Relaxed structures from a DFT study of these cases:
- a 2-atom Sn cluster on Si(111), with one H on each top Si atom
- a single Sn adatom on Si(111), with one H on each top Si atom
- a 3-atom Sn cluster on Si(111), with one H on each top Si atom
- a 4-atom Sn cluster on Si(111), with one H on each top Si atom
- a 5-atom Sn cluster on Si(111), with one H on each top Si atom
- a 6-atom Sn cluster on Si(111), with one H on each top Si atom

They can include metastable forms and reference structures, such as a clean host or a free molecule. Learned potentials proposed many of the starting structures, and made any amorphous part.

A slab (H18Si54Sn5), relaxed in r2SCAN+rVV10 with the first 27 atoms held:
77
Lattice="11.531 0 0 -5.7655 9.9861 0 0 0 28.5" pbc="T T F"
H 1.922 1.11 2
H 5.766 1.11 2
H 9.609 1.11 2
H 0 4.438 2
H 3.844 4.438 2
H 7.687 4.438 2
H -1.922 7.767 2
H 1.922 7.767 2
H 5.766 7.767 2
Si 1.922 1.11 3.496
Si 5.766 1.11 3.496
Si 9.609 1.11 3.496
Si 0 4.438 3.496
Si 3.844 4.438 3.496
Si 7.687 4.438 3.496
Si -1.922 7.767 3.496
Si 1.922 7.767 3.496
Si 5.766 7.767 3.496
Si 0 0 4.28
Si 3.844 0 4.28
Si 7.687 0 4.28
Si -1.922 3.329 4.28
Si 1.922 3.329 4.28
Si 5.766 3.329 4.28
Si -3.844 6.657 4.28
Si 0 6.657 4.28
Si 3.844 6.657 4.28
Si -0.001 0 6.629
Si 3.843 0.001 6.63
Si 7.689 0 6.628
Si -1.922 3.329 6.631
Si 1.922 3.328 6.63
Si 5.765 3.329 6.631
Si -3.843 6.657 6.631
Si -0.001 6.657 6.626
Si 3.844 6.66 6.628
Si -0.001 2.219 7.411
Si 3.843 2.22 7.415
Si 7.687 2.218 7.412
Si -1.921 5.549 7.414
Si 1.921 5.55 7.404
Si 5.763 5.549 7.409
Si -3.845 8.877 7.411
Si 0 8.876 7.404
Si 3.844 8.877 7.414
Si 0 2.218 9.763
Si 3.844 2.22 9.77
Si 7.687 2.214 9.765
Si -1.917 5.551 9.768
Si 1.921 5.551 9.753
Si 5.759 5.553 9.761
Si -3.845 8.878 9.764
Si 0.002 8.874 9.753
Si 3.844 8.878 9.769
Si 1.921 1.11 10.524
Si 5.764 1.103 10.518
Si 9.61 1.111 10.528
Si 0.007 4.437 10.517
Si 3.838 4.443 10.517
Si 7.684 4.44 10.495
Si -1.921 7.774 10.518
Si 1.92 7.767 10.519
Si 5.766 7.768 10.527
H 1.918 1.11 12.02
H 5.769 1.08 12.014
H 9.61 1.115 12.024
H 0.023 4.434 12.013
H 7.676 4.442 12.002
H 3.824 4.458 12.014
H -1.915 7.788 12.014
H 1.912 7.763 12.015
H 5.769 7.762 12.024
Sn 6.057 3.472 14.229
Sn -2.304 5.282 14.203
Sn 8.558 2.789 15.299
Sn 6.788 5.889 15.449
Sn 7.735 4.269 17.543

A slab (H18Si54Sn5), relaxed in r2SCAN+rVV10 with the first 27 atoms held:
77
Lattice="11.531 0 0 -5.7655 9.9861 0 0 0 28.5" pbc="T T F"
H 1.922 1.11 2
H 5.766 1.11 2
H 9.609 1.11 2
H 0 4.438 2
H 3.844 4.438 2
H 7.687 4.438 2
H -1.922 7.767 2
H 1.922 7.767 2
H 5.766 7.767 2
Si 1.922 1.11 3.496
Si 5.766 1.11 3.496
Si 9.609 1.11 3.496
Si 0 4.438 3.496
Si 3.844 4.438 3.496
Si 7.687 4.438 3.496
Si -1.922 7.767 3.496
Si 1.922 7.767 3.496
Si 5.766 7.767 3.496
Si 0 0 4.28
Si 3.844 0 4.28
Si 7.687 0 4.28
Si -1.922 3.329 4.28
Si 1.922 3.329 4.28
Si 5.766 3.329 4.28
Si -3.844 6.657 4.28
Si 0 6.657 4.28
Si 3.844 6.657 4.28
Si 0 0 6.628
Si 3.843 0.001 6.629
Si 7.688 0.002 6.629
Si -1.923 3.331 6.625
Si 1.923 3.33 6.627
Si 5.765 3.329 6.63
Si -3.845 6.659 6.628
Si 0.001 6.656 6.625
Si 3.843 6.658 6.627
Si -0.001 2.222 7.406
Si 3.843 2.22 7.418
Si 7.689 2.221 7.418
Si -1.921 5.549 7.41
Si 1.922 5.549 7.415
Si 5.765 5.549 7.415
Si -3.844 8.877 7.418
Si 0 8.874 7.408
Si 3.844 8.877 7.414
Si -0.004 2.226 9.751
Si 3.839 2.224 9.771
Si 7.692 2.224 9.771
Si -1.921 5.551 9.758
Si 1.921 5.551 9.766
Si 5.764 5.551 9.764
Si -3.844 8.879 9.769
Si 0.001 8.868 9.755
Si 3.844 8.877 9.764
Si 1.911 1.115 10.52
Si 5.766 1.102 10.497
Si 9.615 1.109 10.524
Si -0.001 4.44 10.524
Si 3.843 4.444 10.531
Si 7.688 4.448 10.525
Si -1.921 7.767 10.527
Si 1.923 7.769 10.531
Si 5.765 7.769 10.53
H 1.889 1.126 12.015
H 5.768 1.074 12.005
H 9.633 1.106 12.02
H -0.004 4.434 12.02
H 3.839 4.452 12.027
H 7.695 4.465 12.021
H -1.911 7.761 12.023
H 1.916 7.776 12.027
H 5.764 7.767 12.025
Sn 7.182 1.944 14.161
Sn 3.917 0.281 14.303
Sn 4.68 2.887 15.015
Sn 0.53 9.76 15.706
Sn 5.372 1.744 17.489

A slab (H18Si54Sn5), relaxed in r2SCAN+rVV10 with the first 27 atoms held:
77
Lattice="11.531 0 0 -5.7655 9.9861 0 0 0 28.5" pbc="T T F"
H 1.922 1.11 2
H 5.766 1.11 2
H 9.609 1.11 2
H 0 4.438 2
H 3.844 4.438 2
H 7.687 4.438 2
H -1.922 7.767 2
H 1.922 7.767 2
H 5.766 7.767 2
Si 1.922 1.11 3.496
Si 5.766 1.11 3.496
Si 9.609 1.11 3.496
Si 0 4.438 3.496
Si 3.844 4.438 3.496
Si 7.687 4.438 3.496
Si -1.922 7.767 3.496
Si 1.922 7.767 3.496
Si 5.766 7.767 3.496
Si 0 0 4.28
Si 3.844 0 4.28
Si 7.687 0 4.28
Si -1.922 3.329 4.28
Si 1.922 3.329 4.28
Si 5.766 3.329 4.28
Si -3.844 6.657 4.28
Si 0 6.657 4.28
Si 3.844 6.657 4.28
Si 0 0.001 6.627
Si 3.843 0.001 6.629
Si 7.687 0 6.633
Si -1.923 3.33 6.63
Si 1.923 3.325 6.624
Si 5.765 3.329 6.63
Si -3.844 6.657 6.631
Si -0.003 6.659 6.631
Si 3.845 6.66 6.631
Si 0 2.22 7.405
Si 3.843 2.219 7.41
Si 7.686 2.22 7.412
Si -1.923 5.548 7.417
Si 1.921 5.545 7.397
Si 5.765 5.548 7.414
Si -3.845 8.878 7.406
Si -0.002 8.878 7.416
Si 3.845 8.88 7.416
Si 1.921 5.535 9.745
Si 0.003 2.221 9.755
Si 3.842 2.217 9.763
Si 7.685 2.221 9.764
Si -1.924 5.55 9.772
Si 5.765 5.548 9.768
Si -3.845 8.88 9.756
Si -0.008 8.879 9.775
Si 3.856 8.882 9.775
Si 1.919 1.109 10.521
Si 5.764 1.114 10.529
Si 9.61 1.121 10.519
Si -0.001 4.437 10.521
Si 3.842 4.437 10.521
Si 7.686 4.438 10.528
Si -1.932 7.769 10.527
Si 1.927 7.758 10.482
Si 5.774 7.765 10.529
H 1.917 1.108 12.016
H 5.753 1.13 12.025
H 9.627 1.146 12.015
H 0.016 4.43 12.017
H 3.826 4.443 12.018
H 7.684 4.435 12.024
H -1.955 7.779 12.024
H 5.789 7.766 12.025
Sn 1.887 7.539 13.049
H 2.05 9.588 13.295
Sn 3.861 9.284 14.561
Sn -0.405 7.246 14.735
Sn 0.912 9.858 14.924
Sn 2.36 7.198 15.884

A slab (H18Si54Sn5, net moment 2 μB), relaxed in PBEsol with the first 27 atoms held:
77
Lattice="11.531 0 0 -5.7655 9.9861 0 0 0 28.5" pbc="T T F"
H 1.922 1.11 2
H 5.766 1.11 2
H 9.609 1.11 2
H 0 4.438 2
H 3.844 4.438 2
H 7.687 4.438 2
H -1.922 7.767 2
H 1.922 7.767 2
H 5.766 7.767 2
Si 1.922 1.11 3.496
Si 5.766 1.11 3.496
Si 9.609 1.11 3.496
Si 0 4.438 3.496
Si 3.844 4.438 3.496
Si 7.687 4.438 3.496
Si -1.922 7.767 3.496
Si 1.922 7.767 3.496
Si 5.766 7.767 3.496
Si 0 0 4.28
Si 3.844 0 4.28
Si 7.687 0 4.28
Si -1.922 3.329 4.28
Si 1.922 3.329 4.28
Si 5.766 3.329 4.28
Si -3.844 6.657 4.28
Si 0 6.657 4.28
Si 3.844 6.657 4.28
Si 0.001 0 6.626
Si 3.847 0 6.625
Si 7.688 -0.001 6.625
Si -1.921 3.33 6.626
Si 1.923 3.33 6.626
Si 5.765 3.328 6.624
Si -3.842 6.658 6.625
Si 0.001 6.657 6.626
Si 3.843 6.657 6.624
Si 0.001 2.22 7.407
Si 3.844 2.219 7.408
Si 7.687 2.219 7.405
Si -1.921 5.548 7.409
Si 1.922 5.549 7.409
Si 5.766 5.547 7.402
Si -3.841 8.878 7.404
Si 0.002 8.876 7.41
Si 3.844 8.876 7.406
Si 5.768 5.545 9.747
Si 0.005 2.22 9.757
Si 3.846 2.218 9.758
Si 7.683 2.222 9.752
Si -1.92 5.548 9.758
Si 1.921 5.548 9.758
Si -3.836 8.877 9.751
Si 0.003 8.875 9.759
Si 3.845 8.868 9.754
Si 1.925 1.107 10.513
Si 5.767 1.108 10.516
Si 9.607 1.106 10.489
Si 0.001 4.438 10.518
Si 3.846 4.44 10.508
Si 7.688 4.44 10.512
Si -1.919 7.766 10.516
Si 1.924 7.765 10.522
Si 5.774 7.764 10.499
H 1.912 1.109 12.031
H 5.77 1.112 12.023
H 9.597 1.107 12.021
H 0.002 4.434 12.025
H 7.679 4.447 12.019
H 3.856 4.454 12.022
H 5.778 7.746 12.018
H -1.925 7.77 12.023
H 1.932 7.758 12.032
Sn 9.779 0.965 14.516
Sn 4.454 6.179 14.6
Sn 5.838 8.625 14.858
Sn 1.049 1.276 14.994
Sn 2.905 8.444 15.379

A slab (H18Si54Sn5, net moment 2 μB), relaxed in rev-vdW-DF2 with the first 27 atoms held:
77
Lattice="11.531 0 0 -5.7655 9.9861 0 0 0 28.5" pbc="T T F"
H 1.922 1.11 2
H 5.766 1.11 2
H 9.609 1.11 2
H 0 4.438 2
H 3.844 4.438 2
H 7.687 4.438 2
H -1.922 7.767 2
H 1.922 7.767 2
H 5.766 7.767 2
Si 1.922 1.11 3.496
Si 5.766 1.11 3.496
Si 9.609 1.11 3.496
Si 0 4.438 3.496
Si 3.844 4.438 3.496
Si 7.687 4.438 3.496
Si -1.922 7.767 3.496
Si 1.922 7.767 3.496
Si 5.766 7.767 3.496
Si 0 0 4.28
Si 3.844 0 4.28
Si 7.687 0 4.28
Si -1.922 3.329 4.28
Si 1.922 3.329 4.28
Si 5.766 3.329 4.28
Si -3.844 6.657 4.28
Si 0 6.657 4.28
Si 3.844 6.657 4.28
Si -1.921 3.328 6.638
Si 1.924 3.328 6.637
Si 5.764 3.326 6.633
Si -3.842 6.654 6.637
Si 0 6.654 6.639
Si 3.842 6.652 6.635
Si -5.765 9.985 6.637
Si -1.919 9.985 6.636
Si 1.92 9.983 6.636
Si 0.002 2.219 7.43
Si 3.845 2.217 7.432
Si 7.685 2.219 7.424
Si -1.922 5.545 7.437
Si 1.921 5.545 7.436
Si 5.765 5.543 7.426
Si -3.841 8.874 7.424
Si 0 8.874 7.433
Si 3.842 8.871 7.425
Si 0.007 2.217 9.788
Si 3.847 2.216 9.791
Si 7.681 2.217 9.779
Si -1.921 5.543 9.798
Si 1.92 5.541 9.797
Si 5.767 5.536 9.782
Si -3.836 8.873 9.779
Si -0.002 8.872 9.793
Si 3.842 8.862 9.781
Si 9.607 1.102 10.514
Si 5.774 7.759 10.529
Si 1.928 1.102 10.553
Si 5.768 1.104 10.562
Si -0.001 4.431 10.572
Si 3.845 4.434 10.564
Si 7.687 4.432 10.562
Si -1.922 7.763 10.566
Si 1.919 7.761 10.561
H 9.585 1.108 12.031
H 5.778 7.753 12.043
H 1.929 1.097 12.063
H 5.773 1.106 12.07
H -0.005 4.418 12.08
H 3.854 4.439 12.072
H 7.678 4.425 12.069
H -1.938 7.772 12.073
H 1.921 7.764 12.07
Sn 9.816 1.954 14.438
Sn 4.554 7.123 14.585
Sn 1.118 2.318 14.894
Sn 5.935 9.612 14.859
Sn 2.968 9.406 15.386

A slab (H18Si54Sn5), relaxed in PBEsol with the first 27 atoms held:
77
Lattice="11.531 0 0 -5.7655 9.9861 0 0 0 28.5" pbc="T T F"
H 1.922 1.11 2
H 5.766 1.11 2
H 9.609 1.11 2
H 0 4.438 2
H 3.844 4.438 2
H 7.687 4.438 2
H -1.922 7.767 2
H 1.922 7.767 2
H 5.766 7.767 2
Si 1.922 1.11 3.496
Si 5.766 1.11 3.496
Si 9.609 1.11 3.496
Si 0 4.438 3.496
Si 3.844 4.438 3.496
Si 7.687 4.438 3.496
Si -1.922 7.767 3.496
Si 1.922 7.767 3.496
Si 5.766 7.767 3.496
Si 0 0 4.28
Si 3.844 0 4.28
Si 7.687 0 4.28
Si -1.922 3.329 4.28
Si 1.922 3.329 4.28
Si 5.766 3.329 4.28
Si -3.844 6.657 4.28
Si 0 6.657 4.28
Si 3.844 6.657 4.28
Si 0 0 6.625
Si 3.844 0 6.625
Si -1.922 3.328 6.626
Si 1.922 3.329 6.625
Si 5.765 3.328 6.625
Si -3.843 6.657 6.625
Si 0.001 6.658 6.624
Si 3.843 6.659 6.624
Si 1.922 9.985 6.625
Si 0 2.219 7.409
Si 3.844 2.219 7.409
Si 7.687 2.218 7.407
Si -1.92 5.548 7.406
Si 1.922 5.548 7.407
Si 5.764 5.548 7.405
Si -3.843 8.876 7.409
Si 0 8.876 7.407
Si 3.845 8.877 7.411
Si 0.001 2.219 9.756
Si 3.844 2.219 9.758
Si 7.688 2.213 9.755
Si 1.923 5.55 9.754
Si -1.917 5.55 9.754
Si 5.76 5.553 9.752
Si -3.843 8.877 9.757
Si 0.002 8.875 9.754
Si 3.845 8.878 9.76
Si 1.923 1.109 10.515
Si 5.766 1.107 10.514
Si 9.611 1.111 10.52
Si 0.003 4.438 10.513
Si 3.843 4.439 10.514
Si 7.686 4.439 10.488
Si -1.92 7.769 10.514
Si 1.923 7.767 10.515
Si 5.767 7.768 10.518
H 1.922 1.109 12.022
H 5.77 1.115 12.025
H 9.607 1.12 12.028
H -0.008 4.445 12.024
H 3.855 4.439 12.025
H 7.68 4.44 12.02
H -1.92 7.754 12.025
H 1.919 7.765 12.022
H 5.772 7.759 12.026
Sn 6.068 3.457 14.046
Sn -2.338 5.243 14.021
Sn 8.546 2.764 15.161
Sn 6.777 5.863 15.3
Sn 7.718 4.248 17.393

A slab (H18Si54Sn5), relaxed in rev-vdW-DF2 with the first 27 atoms held:
77
Lattice="11.531 0 0 -5.7655 9.9861 0 0 0 28.5" pbc="T T F"
H 1.922 1.11 2
H 5.766 1.11 2
H 9.609 1.11 2
H 0 4.438 2
H 3.844 4.438 2
H 7.687 4.438 2
H -1.922 7.767 2
H 1.922 7.767 2
H 5.766 7.767 2
Si 1.922 1.11 3.496
Si 5.766 1.11 3.496
Si 9.609 1.11 3.496
Si 0 4.438 3.496
Si 3.844 4.438 3.496
Si 7.687 4.438 3.496
Si -1.922 7.767 3.496
Si 1.922 7.767 3.496
Si 5.766 7.767 3.496
Si 0 0 4.28
Si 3.844 0 4.28
Si 7.687 0 4.28
Si -1.922 3.329 4.28
Si 1.922 3.329 4.28
Si 5.766 3.329 4.28
Si -3.844 6.657 4.28
Si 0 6.657 4.28
Si 3.844 6.657 4.28
Si 0 0 6.637
Si 3.843 0 6.637
Si 7.689 -0.001 6.635
Si -1.922 3.329 6.638
Si 1.922 3.328 6.637
Si 5.766 3.328 6.638
Si -3.843 6.657 6.638
Si 0 6.657 6.633
Si 3.844 6.66 6.635
Si 0 2.218 7.43
Si 3.844 2.219 7.433
Si 7.688 2.217 7.43
Si -1.919 5.549 7.43
Si 1.922 5.549 7.423
Si 5.763 5.549 7.428
Si -3.844 8.877 7.431
Si 0.001 8.875 7.423
Si 3.844 8.877 7.434
Si 0.001 2.217 9.789
Si 3.845 2.219 9.793
Si 7.688 2.213 9.789
Si -1.915 5.551 9.789
Si 1.922 5.551 9.778
Si 5.76 5.552 9.786
Si -3.844 8.877 9.79
Si 0.003 8.873 9.778
Si 3.845 8.877 9.794
Si 7.686 4.439 10.528
Si 1.922 1.109 10.561
Si 5.766 1.101 10.552
Si 9.611 1.11 10.564
Si 0.007 4.437 10.551
Si 3.838 4.442 10.552
Si -1.919 7.773 10.553
Si 1.922 7.766 10.556
Si 5.767 7.768 10.564
H 7.682 4.442 12.047
H 1.921 1.109 12.068
H 5.769 1.084 12.059
H 9.611 1.114 12.071
H 0.02 4.438 12.059
H 3.828 4.454 12.059
H -1.912 7.781 12.06
H 1.914 7.762 12.063
H 5.77 7.762 12.071
Sn -2.308 5.278 14.249
Sn 6.015 3.443 14.271
Sn 8.544 2.756 15.352
Sn 6.752 5.893 15.494
Sn 7.705 4.258 17.614

A slab (H18Si54Sn6, net moment 2 μB), relaxed in r2SCAN+rVV10 with the first 27 atoms held:
78
Lattice="11.531 0 0 -5.7655 9.9861 0 0 0 28.5" pbc="T T F"
H 1.922 1.11 2
H 5.766 1.11 2
H 9.609 1.11 2
H 0 4.438 2
H 3.844 4.438 2
H 7.687 4.438 2
H -1.922 7.767 2
H 1.922 7.767 2
H 5.766 7.767 2
Si 1.922 1.11 3.496
Si 5.766 1.11 3.496
Si 9.609 1.11 3.496
Si 0 4.438 3.496
Si 3.844 4.438 3.496
Si 7.687 4.438 3.496
Si -1.922 7.767 3.496
Si 1.922 7.767 3.496
Si 5.766 7.767 3.496
Si 0 0 4.28
Si 3.844 0 4.28
Si 7.687 0 4.28
Si -1.922 3.329 4.28
Si 1.922 3.329 4.28
Si 5.766 3.329 4.28
Si -3.844 6.657 4.28
Si 0 6.657 4.28
Si 3.844 6.657 4.28
Si 3.84 0.002 6.631
Si 7.684 0.001 6.634
Si 11.528 0.002 6.631
Si 1.919 3.33 6.631
Si 5.762 3.331 6.633
Si 9.607 3.33 6.633
Si -0.003 6.66 6.634
Si 3.84 6.66 6.634
Si 7.684 6.66 6.633
Si -0.004 2.222 7.425
Si 3.837 2.222 7.424
Si 7.682 2.223 7.425
Si 1.916 5.548 7.428
Si -1.928 5.551 7.425
Si 5.76 5.551 7.425
Si -3.849 8.881 7.424
Si -0.008 8.881 7.428
Si 3.841 8.881 7.428
Si -0.007 2.223 9.78
Si 3.834 2.223 9.778
Si 7.679 2.226 9.779
Si 1.913 5.549 9.783
Si -1.932 5.551 9.779
Si 5.759 5.552 9.779
Si -3.852 8.882 9.779
Si -0.012 8.883 9.783
Si 3.838 8.883 9.783
Si 5.755 1.12 10.547
Si 9.598 1.12 10.547
Si -0.014 4.442 10.548
Si 3.836 4.442 10.546
Si -1.936 7.77 10.546
Si 1.911 7.773 10.531
Si 5.758 7.771 10.547
Si 1.912 1.115 10.552
Si 7.676 4.444 10.552
H 1.912 1.115 12.05
H 5.753 1.132 12.046
H 9.594 1.13 12.046
H -0.025 4.442 12.046
H 3.842 4.438 12.045
H 7.675 4.445 12.048
H -1.946 7.766 12.045
H 1.909 7.773 12.024
H 5.764 7.768 12.045
Sn -0.888 9.31 14.725
Sn 1.955 4.496 14.762
Sn 0.38 6.814 14.844
Sn 3.5 6.846 14.813
Sn 4.709 9.386 14.762
Sn 1.906 9.535 14.789

A slab (H18Si54Sn6, net moment 2 μB), relaxed in r2SCAN+rVV10 with the first 27 atoms held:
78
Lattice="11.531 0 0 -5.7655 9.9861 0 0 0 28.5" pbc="T T F"
H 1.922 1.11 2
H 5.766 1.11 2
H 9.609 1.11 2
H 0 4.438 2
H 3.844 4.438 2
H 7.687 4.438 2
H -1.922 7.767 2
H 1.922 7.767 2
H 5.766 7.767 2
Si 1.922 1.11 3.496
Si 5.766 1.11 3.496
Si 9.609 1.11 3.496
Si 0 4.438 3.496
Si 3.844 4.438 3.496
Si 7.687 4.438 3.496
Si -1.922 7.767 3.496
Si 1.922 7.767 3.496
Si 5.766 7.767 3.496
Si 0 0 4.28
Si 3.844 0 4.28
Si 7.687 0 4.28
Si -1.922 3.329 4.28
Si 1.922 3.329 4.28
Si 5.766 3.329 4.28
Si -3.844 6.657 4.28
Si 0 6.657 4.28
Si 3.844 6.657 4.28
Si 3.841 0.001 6.63
Si 7.684 0.002 6.63
Si 11.528 0.002 6.635
Si -1.924 3.331 6.634
Si 1.918 3.331 6.634
Si 5.763 3.33 6.63
Si -0.003 6.658 6.634
Si 3.84 6.659 6.635
Si 7.685 6.659 6.634
Si -0.005 2.223 7.431
Si 3.84 2.221 7.42
Si 7.682 2.222 7.422
Si 5.76 5.548 7.425
Si -1.927 5.551 7.432
Si 1.916 5.551 7.431
Si -3.847 8.881 7.425
Si -0.005 8.88 7.422
Si 3.836 8.881 7.428
Si -0.009 2.225 9.788
Si 3.838 2.222 9.773
Si 7.678 2.223 9.774
Si 5.757 5.55 9.778
Si -1.931 5.553 9.79
Si 1.913 5.553 9.788
Si -3.85 8.883 9.779
Si -0.006 8.883 9.774
Si 3.832 8.883 9.783
Si 1.916 1.118 10.547
Si 5.755 1.115 10.548
Si 3.833 4.439 10.544
Si 7.675 4.439 10.548
Si -1.928 7.778 10.545
Si 5.755 7.773 10.53
Si 9.594 1.119 10.55
Si -0.011 4.444 10.56
Si 1.907 7.775 10.552
H 1.927 1.121 12.045
H 5.753 1.117 12.044
H 9.58 1.126 12.048
H 3.836 4.429 12.043
H 7.667 4.426 12.047
H -1.921 7.791 12.044
H 1.894 7.783 12.049
H 5.755 7.772 12.023
H -0.012 4.446 12.057
Sn -2.744 6.178 14.721
Sn 4.346 8.495 14.674
Sn 0.047 0.912 14.761
Sn 3.208 5.923 14.788
Sn 6.012 5.868 14.924
Sn -4.08 8.628 14.937

A slab (H18Si54Sn6), relaxed in r2SCAN+rVV10 with the first 27 atoms held:
78
Lattice="11.531 0 0 -5.7655 9.9861 0 0 0 28.5" pbc="T T F"
H 1.922 1.11 2
H 5.766 1.11 2
H 9.609 1.11 2
H 0 4.438 2
H 3.844 4.438 2
H 7.687 4.438 2
H -1.922 7.767 2
H 1.922 7.767 2
H 5.766 7.767 2
Si 1.922 1.11 3.496
Si 5.766 1.11 3.496
Si 9.609 1.11 3.496
Si 0 4.438 3.496
Si 3.844 4.438 3.496
Si 7.687 4.438 3.496
Si -1.922 7.767 3.496
Si 1.922 7.767 3.496
Si 5.766 7.767 3.496
Si 0 0 4.28
Si 3.844 0 4.28
Si 7.687 0 4.28
Si -1.922 3.329 4.28
Si 1.922 3.329 4.28
Si 5.766 3.329 4.28
Si -3.844 6.657 4.28
Si 0 6.657 4.28
Si 3.844 6.657 4.28
Si 0 0 6.625
Si -1.923 3.329 6.626
Si 1.923 3.326 6.624
Si 5.769 3.329 6.628
Si -3.842 6.656 6.628
Si -0.001 6.657 6.628
Si 3.845 6.657 6.628
Si -1.917 9.984 6.63
Si 1.921 9.985 6.631
Si -0.001 2.22 7.406
Si 3.846 2.219 7.409
Si 7.69 2.218 7.417
Si -1.921 5.545 7.418
Si 1.922 5.545 7.405
Si 5.768 5.548 7.416
Si -3.843 8.876 7.408
Si 0.003 8.872 7.428
Si 3.846 8.877 7.413
Si -0.005 2.222 9.753
Si 3.843 2.224 9.757
Si 7.691 2.218 9.768
Si -1.923 5.545 9.771
Si 1.921 5.541 9.751
Si 5.769 5.548 9.767
Si -3.845 8.873 9.755
Si -0.001 8.87 9.786
Si 3.851 8.878 9.763
Si 1.919 1.111 10.493
Si 5.763 1.113 10.515
Si 9.614 1.108 10.53
Si 0.003 4.436 10.528
Si 3.843 4.442 10.518
Si 7.687 4.434 10.536
Si -1.932 7.763 10.53
Si 1.935 7.755 10.515
Si 5.769 7.767 10.53
H 1.914 1.11 12.004
H 5.758 1.131 12.016
H 9.632 1.112 12.025
H 0.019 4.428 12.026
H 3.83 4.447 12.019
H 7.686 4.432 12.032
H 1.973 7.716 12.015
H -1.959 7.757 12.027
H 5.772 7.773 12.026
Sn 1.278 9.826 14.198
Sn 2.311 1.216 14.588
Sn 0.306 7.149 14.569
Sn 3.332 3.876 14.975
Sn -1.506 9.113 15.145
Sn 5.208 1.901 15.151

A slab (H18Si54Sn6), relaxed in r2SCAN+rVV10 with the first 27 atoms held:
78
Lattice="11.531 0 0 -5.7655 9.9861 0 0 0 28.5" pbc="T T F"
H 1.922 1.11 2
H 5.766 1.11 2
H 9.609 1.11 2
H 0 4.438 2
H 3.844 4.438 2
H 7.687 4.438 2
H -1.922 7.767 2
H 1.922 7.767 2
H 5.766 7.767 2
Si 1.922 1.11 3.496
Si 5.766 1.11 3.496
Si 9.609 1.11 3.496
Si 0 4.438 3.496
Si 3.844 4.438 3.496
Si 7.687 4.438 3.496
Si -1.922 7.767 3.496
Si 1.922 7.767 3.496
Si 5.766 7.767 3.496
Si 0 0 4.28
Si 3.844 0 4.28
Si 7.687 0 4.28
Si -1.922 3.329 4.28
Si 1.922 3.329 4.28
Si 5.766 3.329 4.28
Si -3.844 6.657 4.28
Si 0 6.657 4.28
Si 3.844 6.657 4.28
Si -0.001 0 6.63
Si 3.842 0 6.629
Si 7.688 0.001 6.632
Si 1.923 3.331 6.625
Si 5.767 3.328 6.63
Si 9.608 3.329 6.631
Si -3.843 6.657 6.63
Si -0.002 6.657 6.63
Si 3.844 6.658 6.627
Si 0.003 2.222 7.403
Si 3.842 2.221 7.406
Si 7.687 2.219 7.419
Si -1.923 5.548 7.416
Si 1.922 5.549 7.408
Si 5.764 5.548 7.408
Si -3.844 8.877 7.412
Si -0.001 8.876 7.408
Si 3.843 8.874 7.413
Si 0.006 2.225 9.751
Si 3.838 2.223 9.757
Si 7.686 2.22 9.776
Si -1.923 5.547 9.771
Si 1.922 5.549 9.759
Si 5.763 5.548 9.759
Si -3.845 8.876 9.765
Si -0.004 8.874 9.76
Si 3.844 8.872 9.766
Si 1.919 1.111 10.519
Si 5.755 1.108 10.509
Si 9.621 1.11 10.499
Si 0.003 4.44 10.521
Si 3.842 4.44 10.519
Si 7.681 4.442 10.526
Si -1.924 7.767 10.524
Si 1.917 7.767 10.52
Si 5.767 7.764 10.524
H 1.914 1.117 12.015
H 5.729 1.103 12.008
H 9.656 1.108 11.998
H 0.015 4.435 12.016
H 3.843 4.438 12.015
H 7.665 4.454 12.023
H -1.92 7.773 12.02
H 1.906 7.76 12.017
H 5.77 7.76 12.019
Sn 9.362 2.883 14.454
Sn 3.487 9.402 14.48
Sn 7.035 1.231 14.674
Sn 9.711 1.158 16.726
Sn 7.335 2.781 17.119
Sn 1.498 9.607 17.093

A slab (H18Si54Sn6), relaxed in r2SCAN+rVV10 with the first 27 atoms held:
78
Lattice="11.531 0 0 -5.7655 9.9861 0 0 0 28.5" pbc="T T F"
H 1.922 1.11 2
H 5.766 1.11 2
H 9.609 1.11 2
H 0 4.438 2
H 3.844 4.438 2
H 7.687 4.438 2
H -1.922 7.767 2
H 1.922 7.767 2
H 5.766 7.767 2
Si 1.922 1.11 3.496
Si 5.766 1.11 3.496
Si 9.609 1.11 3.496
Si 0 4.438 3.496
Si 3.844 4.438 3.496
Si 7.687 4.438 3.496
Si -1.922 7.767 3.496
Si 1.922 7.767 3.496
Si 5.766 7.767 3.496
Si 0 0 4.28
Si 3.844 0 4.28
Si 7.687 0 4.28
Si -1.922 3.329 4.28
Si 1.922 3.329 4.28
Si 5.766 3.329 4.28
Si -3.844 6.657 4.28
Si 0 6.657 4.28
Si 3.844 6.657 4.28
Si 3.844 0 6.631
Si 7.687 0.002 6.632
Si 1.923 3.329 6.626
Si 5.767 3.328 6.632
Si 9.607 3.328 6.631
Si -3.845 6.658 6.63
Si 0 6.659 6.627
Si 3.842 6.657 6.627
Si -5.766 9.985 6.629
Si 0.002 2.22 7.404
Si 3.844 2.22 7.411
Si 7.687 2.22 7.424
Si -1.921 5.55 7.406
Si 1.919 5.547 7.405
Si 5.763 5.549 7.409
Si -3.844 8.877 7.413
Si 0 8.877 7.412
Si 3.842 8.875 7.41
Si 0.004 2.22 9.754
Si 3.843 2.222 9.764
Si 7.689 2.221 9.783
Si 1.918 5.546 9.755
Si -1.92 5.552 9.755
Si 5.76 5.55 9.76
Si -3.844 8.877 9.767
Si 0.001 8.875 9.764
Si 3.842 8.873 9.761
Si 1.921 1.111 10.521
Si 5.76 1.107 10.521
Si 9.62 1.106 10.511
Si -0.003 4.438 10.516
Si 3.838 4.442 10.519
Si 7.687 4.451 10.512
Si -1.922 7.768 10.521
Si 1.92 7.761 10.519
Si 5.763 7.767 10.522
H 1.916 1.117 12.017
H 5.742 1.098 12.021
H 9.657 1.099 12.007
H -0.006 4.435 12.013
H 3.829 4.449 12.014
H 7.696 4.486 12.008
H 1.922 7.748 12.014
H -1.92 7.761 12.018
H 5.76 7.765 12.019
Sn 7.806 0.308 14.458
Sn 6.072 3.173 14.475
Sn 8.928 2.956 14.74
Sn 6.641 1.553 16.789
Sn 9.513 1.332 17.071
Sn 7.857 4.139 17.155
